Relaxed surfaces of NiWO4 (P2/c)

Miller indices refer to the conventional cell with roughly a = 4.6 Å, b = 5.7 Å, c = 4.9 Å, beta = 90.0°. A slab's termination, or an adsorbate's site, needn't be the most stable one. Unless it was free, the lattice is the bulk crystal's, which may come from another functional.

A (010) slab with OH added as an adsorbate (1 H, 8 Ni, 33 O and 8 W atoms, net moment 1 μB), relaxed in r2SCAN+U with the first 16 atoms held:
50
Lattice="4.9181 0 0 -0.0055 9.2214 0 0 0 24.6957" pbc="T T F"
O 4.566 1.178 6.138
O 2.794 3.441 6.14
O 4.563 5.788 6.14
O 2.792 8.053 6.138
Ni 1.223 0.004 6.53
Ni 1.22 4.615 6.53
W 3.681 2.309 7.196
W 3.677 6.921 7.196
O 2.138 1.273 7.668
O 0.305 3.346 7.668
O 2.135 5.884 7.668
O 0.302 7.957 7.668
O 4.583 1.309 8.879
O 2.777 3.311 8.88
O 4.581 5.919 8.88
O 2.775 7.921 8.879
W 1.22 2.315 9.305
W 1.221 6.915 9.306
Ni 3.682 0.004 10.187
Ni 3.678 4.615 10.21
O 1.98 1.114 10.408
O 0.466 3.507 10.424
O 1.975 5.728 10.429
O 0.46 8.112 10.413
O 4.432 1.113 11.756
O 2.924 3.51 11.79
O 4.436 5.731 11.794
O 2.928 8.115 11.782
Ni 1.222 0.006 11.974
Ni 1.22 4.61 12.016
W 3.665 2.283 12.89
W 3.707 6.947 12.903
O 2.104 1.295 13.277
O 0.315 3.288 13.319
O 2.132 5.945 13.343
O 0.343 7.928 13.302
O 4.565 1.23 14.493
O 2.753 3.304 14.534
O 4.622 5.876 14.526
O 2.809 7.991 14.564
W 1.191 2.264 14.978
W 1.253 6.911 14.985
Ni 3.692 4.584 15.652
Ni 3.688 9.21 15.827
O 2.076 1.071 15.978
O 0.35 3.422 16.033
O 0.299 8.041 16.008
O 2.122 5.794 16.06
O 4.236 0.777 17.317
H 0.21 0.442 17.496

A (010) slab with OH added as an adsorbate (1 H, 8 Ni, 33 O and 8 W atoms, net moment 1 μB), relaxed in r2SCAN+U with the first 16 atoms held:
50
Lattice="4.9181 0 0 -0.0055 9.2214 0 0 0 24.6957" pbc="T T F"
O 4.566 1.178 6.138
O 2.794 3.441 6.14
O 4.563 5.788 6.14
O 2.792 8.053 6.138
Ni 1.223 0.004 6.53
Ni 1.22 4.615 6.53
W 3.681 2.309 7.196
W 3.677 6.921 7.196
O 2.138 1.273 7.668
O 0.305 3.346 7.668
O 2.135 5.884 7.668
O 0.302 7.957 7.668
O 4.583 1.309 8.879
O 2.777 3.311 8.88
O 4.581 5.919 8.88
O 2.775 7.921 8.879
W 1.22 2.311 9.305
W 1.219 6.918 9.305
Ni 3.681 0.001 10.198
Ni 3.679 4.617 10.2
O 1.978 1.112 10.413
O 0.462 3.505 10.418
O 1.98 5.729 10.42
O 0.462 8.114 10.417
O 4.426 1.113 11.776
O 2.908 3.509 11.77
O 4.452 5.733 11.775
O 2.937 8.117 11.805
Ni 1.223 0 11.989
Ni 1.221 4.617 11.998
W 3.639 2.295 12.882
W 3.725 6.929 12.906
O 2.085 1.309 13.289
O 0.283 3.302 13.306
O 2.162 5.924 13.319
O 0.361 7.918 13.316
O 4.52 1.271 14.536
O 2.733 3.343 14.525
O 4.631 5.862 14.521
O 2.838 7.956 14.601
W 1.171 2.338 14.983
W 1.272 6.874 15
Ni 3.684 4.601 15.67
Ni 3.677 0.054 15.754
O 1.973 1.146 15.995
O 0.414 8.001 16.042
O 0.309 3.455 16.066
O 2.135 5.747 16.073
O 4.008 0.469 17.462
H 4.873 0.096 17.695

A (010) slab with O added as an adsorbate (8 Ni, 33 O and 8 W atoms), relaxed in r2SCAN+U with the first 16 atoms held:
49
Lattice="4.9181 0 0 -0.0055 9.2214 0 0 0 24.6957" pbc="T T F"
O 4.566 1.178 6.138
O 2.794 3.441 6.14
O 4.563 5.788 6.14
O 2.792 8.053 6.138
Ni 1.223 0.004 6.53
Ni 1.22 4.615 6.53
W 3.681 2.309 7.196
W 3.677 6.921 7.196
O 2.138 1.273 7.668
O 0.305 3.346 7.668
O 2.135 5.884 7.668
O 0.302 7.957 7.668
O 4.583 1.309 8.879
O 2.777 3.311 8.88
O 4.581 5.919 8.88
O 2.775 7.921 8.879
W 1.221 2.311 9.305
W 1.219 6.918 9.306
Ni 3.683 0.002 10.189
Ni 3.677 4.615 10.201
O 1.982 1.115 10.414
O 0.464 3.504 10.419
O 1.975 5.729 10.426
O 0.463 8.113 10.419
O 4.448 1.121 11.755
O 2.923 3.506 11.789
O 4.425 5.717 11.776
O 2.926 8.11 11.769
Ni 1.217 4.615 12.008
Ni 1.229 9.22 11.991
W 3.703 2.306 12.883
W 3.671 6.916 12.896
O 2.137 1.303 13.298
O 0.328 3.314 13.322
O 0.346 7.884 13.32
O 2.122 5.895 13.367
O 4.612 1.241 14.464
O 4.583 5.889 14.476
O 2.786 7.967 14.486
O 2.77 3.342 14.562
W 1.257 2.249 14.984
W 1.21 6.931 14.993
Ni 3.689 0.012 15.631
Ni 3.834 4.563 15.656
O 0.384 8.169 15.938
O 2.133 1.125 16.047
O 0.306 3.262 16.09
O 2.581 6.049 16.206
O 1.206 5.633 16.437

A (010) slab with O added as an adsorbate (8 Ni, 33 O and 8 W atoms, net moment 2 μB), relaxed in r2SCAN+U with the first 16 atoms held:
49
Lattice="4.9181 0 0 -0.0055 9.2214 0 0 0 24.6957" pbc="T T F"
O 4.566 1.178 6.138
O 2.794 3.441 6.14
O 4.563 5.788 6.14
O 2.792 8.053 6.138
Ni 1.223 0.004 6.53
Ni 1.22 4.615 6.53
W 3.681 2.309 7.196
W 3.677 6.921 7.196
O 2.138 1.273 7.668
O 0.305 3.346 7.668
O 2.135 5.884 7.668
O 0.302 7.957 7.668
O 4.583 1.309 8.879
O 2.777 3.311 8.88
O 4.581 5.919 8.88
O 2.775 7.921 8.879
W 1.22 2.315 9.305
W 1.221 6.915 9.305
Ni 3.682 0.005 10.188
Ni 3.679 4.614 10.208
O 1.981 1.117 10.412
O 0.464 3.502 10.426
O 1.975 5.724 10.424
O 0.459 8.114 10.409
O 4.43 1.115 11.78
O 2.92 3.5 11.791
O 4.434 5.719 11.792
O 2.926 8.115 11.757
Ni 1.222 0.004 11.976
Ni 1.219 4.618 12.014
W 3.655 2.287 12.901
W 3.694 6.946 12.891
O 2.095 1.303 13.297
O 0.31 3.285 13.336
O 2.122 5.946 13.323
O 0.337 7.933 13.282
O 2.742 3.351 14.524
O 4.607 5.919 14.536
O 2.792 7.996 14.496
O 4.547 1.239 14.558
W 1.194 2.309 14.985
W 1.249 6.956 14.986
Ni 3.673 4.633 15.654
Ni 3.681 0.009 15.801
O 2.139 1.183 16.008
O 2.093 5.797 16.033
O 0.343 8.14 15.987
O 0.322 3.431 16.054
O 3.096 8.42 17.22

A (010) slab with O added as an adsorbate (8 Ni, 33 O and 8 W atoms, net moment 2 μB), relaxed in r2SCAN+U with the first 16 atoms held:
49
Lattice="4.9181 0 0 -0.0055 9.2214 0 0 0 24.6957" pbc="T T F"
O 4.566 1.178 6.138
O 2.794 3.441 6.14
O 4.563 5.788 6.14
O 2.792 8.053 6.138
Ni 1.223 0.004 6.53
Ni 1.22 4.615 6.53
W 3.681 2.309 7.196
W 3.677 6.921 7.196
O 2.138 1.273 7.668
O 0.305 3.346 7.668
O 2.135 5.884 7.668
O 0.302 7.957 7.668
O 4.583 1.309 8.879
O 2.777 3.311 8.88
O 4.581 5.919 8.88
O 2.775 7.921 8.879
W 1.221 2.31 9.304
W 1.219 6.92 9.305
Ni 3.682 0.005 10.201
Ni 3.679 4.615 10.197
O 1.979 1.114 10.416
O 0.461 3.501 10.418
O 1.979 5.728 10.418
O 0.461 8.116 10.416
O 4.424 1.114 11.796
O 2.909 3.502 11.769
O 4.45 5.725 11.769
O 2.934 8.115 11.792
Ni 1.223 0.004 11.991
Ni 1.22 4.615 11.996
W 3.638 2.304 12.896
W 3.72 6.927 12.893
O 2.082 1.314 13.301
O 0.289 3.306 13.308
O 2.153 5.923 13.306
O 0.358 7.915 13.299
O 2.738 3.363 14.519
O 4.622 5.868 14.52
O 4.525 1.279 14.571
O 2.834 7.949 14.562
W 1.174 2.354 14.989
W 1.265 6.876 14.988
Ni 3.679 4.616 15.677
Ni 3.675 9.218 15.73
O 2.014 1.198 16.011
O 0.435 8.041 16.007
O 0.311 3.474 16.068
O 2.131 5.759 16.067
O 3.622 9.146 17.45

A (010) slab with O2H added as an adsorbate (1 H, 8 Ni, 34 O and 8 W atoms, net moment 1 μB), relaxed in r2SCAN+U with the first 16 atoms held:
51
Lattice="4.9181 0 0 -0.0055 9.2214 0 0 0 24.6957" pbc="T T F"
O 4.566 1.178 6.138
O 2.794 3.441 6.14
O 4.563 5.788 6.14
O 2.792 8.053 6.138
Ni 1.223 0.004 6.53
Ni 1.22 4.615 6.53
W 3.681 2.309 7.196
W 3.677 6.921 7.196
O 2.138 1.273 7.668
O 0.305 3.346 7.668
O 2.135 5.884 7.668
O 0.302 7.957 7.668
O 4.583 1.309 8.879
O 2.777 3.311 8.88
O 4.581 5.919 8.88
O 2.775 7.921 8.879
W 1.221 2.311 9.305
W 1.219 6.918 9.305
Ni 3.682 0.007 10.193
Ni 3.679 4.614 10.202
O 1.978 1.114 10.415
O 0.461 3.504 10.417
O 1.979 5.728 10.42
O 0.461 8.113 10.417
O 4.429 1.111 11.782
O 2.915 3.498 11.773
O 4.444 5.731 11.787
O 2.927 8.115 11.78
Ni 1.221 0.009 11.992
Ni 1.221 4.609 11.998
W 3.658 2.299 12.896
W 3.703 6.94 12.894
O 2.095 1.304 13.308
O 0.297 3.311 13.305
O 2.137 5.921 13.314
O 0.342 7.924 13.318
O 4.555 1.266 14.542
O 2.742 3.344 14.513
O 4.617 5.889 14.542
O 2.802 7.949 14.538
W 1.183 2.311 14.987
W 1.274 6.889 14.977
Ni 3.689 4.589 15.648
Ni 3.657 0.006 15.783
O 2.126 5.756 16.045
O 2.058 1.21 16.057
O 0.318 3.452 16.056
O 0.428 8.038 16.084
H 4.801 7.725 17.451
O 3.128 8.46 17.601
O 4.05 7.702 18.159

A (010) slab with O2H added as an adsorbate (1 H, 8 Ni, 34 O and 8 W atoms, net moment 1 μB), relaxed in r2SCAN+U with the first 16 atoms held:
51
Lattice="4.9181 0 0 -0.0055 9.2214 0 0 0 24.6957" pbc="T T F"
O 4.566 1.178 6.138
O 2.794 3.441 6.14
O 4.563 5.788 6.14
O 2.792 8.053 6.138
Ni 1.223 0.004 6.53
Ni 1.22 4.615 6.53
W 3.681 2.309 7.196
W 3.677 6.921 7.196
O 2.138 1.273 7.668
O 0.305 3.346 7.668
O 2.135 5.884 7.668
O 0.302 7.957 7.668
O 4.583 1.309 8.879
O 2.777 3.311 8.88
O 4.581 5.919 8.88
O 2.775 7.921 8.879
W 1.221 2.312 9.305
W 1.219 6.919 9.305
Ni 3.682 0.004 10.192
Ni 3.679 4.615 10.203
O 1.979 1.118 10.418
O 0.46 3.501 10.42
O 1.979 5.725 10.416
O 0.462 8.116 10.414
O 4.43 1.114 11.786
O 2.914 3.495 11.788
O 4.441 5.726 11.776
O 2.926 8.118 11.771
Ni 1.224 0.003 11.992
Ni 1.219 4.62 11.998
W 3.659 2.293 12.9
W 3.696 6.935 12.889
O 2.098 1.307 13.327
O 0.3 3.312 13.318
O 2.138 5.919 13.304
O 0.341 7.924 13.297
O 4.561 1.275 14.549
O 2.742 3.345 14.542
O 4.611 5.895 14.526
O 2.802 7.955 14.522
W 1.173 2.344 14.983
W 1.255 6.917 14.983
Ni 3.665 4.642 15.658
Ni 3.682 9.196 15.768
O 0.304 3.474 16.043
O 0.423 8.076 16.032
O 2.024 1.216 16.105
O 2.116 5.783 16.058
H 1.825 0.457 17.426
O 3.199 8.484 17.601
O 2.13 9.022 18.152

A (010) slab with O2H added as an adsorbate (1 H, 8 Ni, 34 O and 8 W atoms, net moment 1 μB), relaxed in r2SCAN+U with the first 16 atoms held:
51
Lattice="4.9181 0 0 -0.0055 9.2214 0 0 0 24.6957" pbc="T T F"
O 4.566 1.178 6.138
O 2.794 3.441 6.14
O 4.563 5.788 6.14
O 2.792 8.053 6.138
Ni 1.223 0.004 6.53
Ni 1.22 4.615 6.53
W 3.681 2.309 7.196
W 3.677 6.921 7.196
O 2.138 1.273 7.668
O 0.305 3.346 7.668
O 2.135 5.884 7.668
O 0.302 7.957 7.668
O 4.583 1.309 8.879
O 2.777 3.311 8.88
O 4.581 5.919 8.88
O 2.775 7.921 8.879
W 1.221 2.312 9.305
W 1.219 6.918 9.305
Ni 3.683 0.007 10.194
Ni 3.679 4.614 10.201
O 1.979 1.117 10.417
O 0.461 3.501 10.42
O 1.978 5.725 10.418
O 0.461 8.116 10.414
O 4.429 1.111 11.794
O 2.914 3.494 11.777
O 4.442 5.723 11.778
O 2.926 8.115 11.771
Ni 1.223 0.008 11.991
Ni 1.219 4.613 11.999
W 3.655 2.301 12.902
W 3.702 6.937 12.886
O 2.095 1.305 13.319
O 0.297 3.305 13.317
O 2.14 5.921 13.307
O 0.344 7.92 13.294
O 2.742 3.352 14.517
O 4.617 5.888 14.526
O 2.813 7.948 14.527
O 4.558 1.26 14.572
W 1.187 2.319 14.997
W 1.261 6.903 14.979
Ni 3.68 4.615 15.639
Ni 3.671 9.193 15.777
O 0.429 8.075 16.014
O 2.083 1.227 16.064
O 0.317 3.458 16.065
O 2.12 5.775 16.067
O 2.998 8.499 17.461
O 3.656 7.475 18.044
H 3.141 7.339 18.859

A (010) slab with O2H added as an adsorbate (1 H, 8 Ni, 34 O and 8 W atoms, net moment 1 μB), relaxed in r2SCAN+U with the first 16 atoms held:
51
Lattice="4.9181 0 0 -0.0055 9.2214 0 0 0 24.6957" pbc="T T F"
O 4.566 1.178 6.138
O 2.794 3.441 6.14
O 4.563 5.788 6.14
O 2.792 8.053 6.138
Ni 1.223 0.004 6.53
Ni 1.22 4.615 6.53
W 3.681 2.309 7.196
W 3.677 6.921 7.196
O 2.138 1.273 7.668
O 0.305 3.346 7.668
O 2.135 5.884 7.668
O 0.302 7.957 7.668
O 4.583 1.309 8.879
O 2.777 3.311 8.88
O 4.581 5.919 8.88
O 2.775 7.921 8.879
W 1.221 2.312 9.305
W 1.22 6.918 9.306
Ni 3.683 0.008 10.191
Ni 3.679 4.613 10.205
O 1.978 1.115 10.415
O 0.461 3.503 10.419
O 1.978 5.725 10.42
O 0.461 8.114 10.417
O 4.43 1.11 11.786
O 2.917 3.495 11.778
O 4.443 5.726 11.791
O 2.925 8.115 11.768
Ni 1.221 0.009 11.991
Ni 1.22 4.607 12
W 3.66 2.298 12.902
W 3.697 6.946 12.888
O 2.1 1.3 13.312
O 0.299 3.308 13.316
O 2.137 5.917 13.311
O 0.338 7.923 13.312
O 2.747 3.338 14.521
O 4.617 5.892 14.548
O 2.807 7.942 14.519
O 4.565 1.257 14.551
W 1.185 2.304 14.991
W 1.268 6.882 14.971
Ni 3.691 4.59 15.658
Ni 3.653 9.196 15.791
O 2.133 5.763 16.044
O 2.07 1.197 16.059
O 0.325 3.447 16.059
O 0.475 8.075 16.075
H 1.339 8.446 17.326
O 3.2 8.415 17.59
O 1.995 8.474 18.115

A (010) slab (8 Ni, 32 O and 8 W atoms), relaxed in r2SCAN+U with the first 16 atoms held:
48
Lattice="4.9181 0 0 -0.0055 9.2214 0 0 0 24.6957" pbc="T T F"
O 4.566 1.178 6.138
O 2.794 3.441 6.14
O 4.563 5.788 6.14
O 2.792 8.053 6.138
Ni 1.223 0.004 6.53
Ni 1.22 4.615 6.53
W 3.681 2.309 7.196
W 3.677 6.921 7.196
O 2.138 1.273 7.668
O 0.305 3.346 7.668
O 2.135 5.884 7.668
O 0.302 7.957 7.668
O 4.583 1.309 8.879
O 2.777 3.311 8.88
O 4.581 5.919 8.88
O 2.775 7.921 8.879
W 1.222 2.31 9.306
W 1.219 6.92 9.306
Ni 3.682 0.004 10.196
Ni 3.679 4.615 10.198
O 1.979 1.115 10.418
O 0.464 3.503 10.419
O 1.977 5.726 10.419
O 0.461 8.115 10.418
O 4.438 1.114 11.778
O 2.923 3.502 11.776
O 4.436 5.725 11.778
O 2.921 8.113 11.776
Ni 1.223 0.005 12
Ni 1.22 4.615 12
W 3.681 2.309 12.89
W 3.679 6.921 12.89
O 2.126 1.308 13.317
O 0.32 3.308 13.316
O 2.121 5.92 13.317
O 0.315 7.921 13.317
O 4.598 1.272 14.529
O 2.764 3.346 14.527
O 4.596 5.881 14.528
O 2.763 7.955 14.53
W 1.223 2.308 15
W 1.22 6.917 15.001
Ni 3.684 0.002 15.668
Ni 3.681 4.613 15.667
O 2.11 1.178 16.057
O 0.337 3.441 16.056
O 2.105 5.787 16.06
O 0.335 8.051 16.056
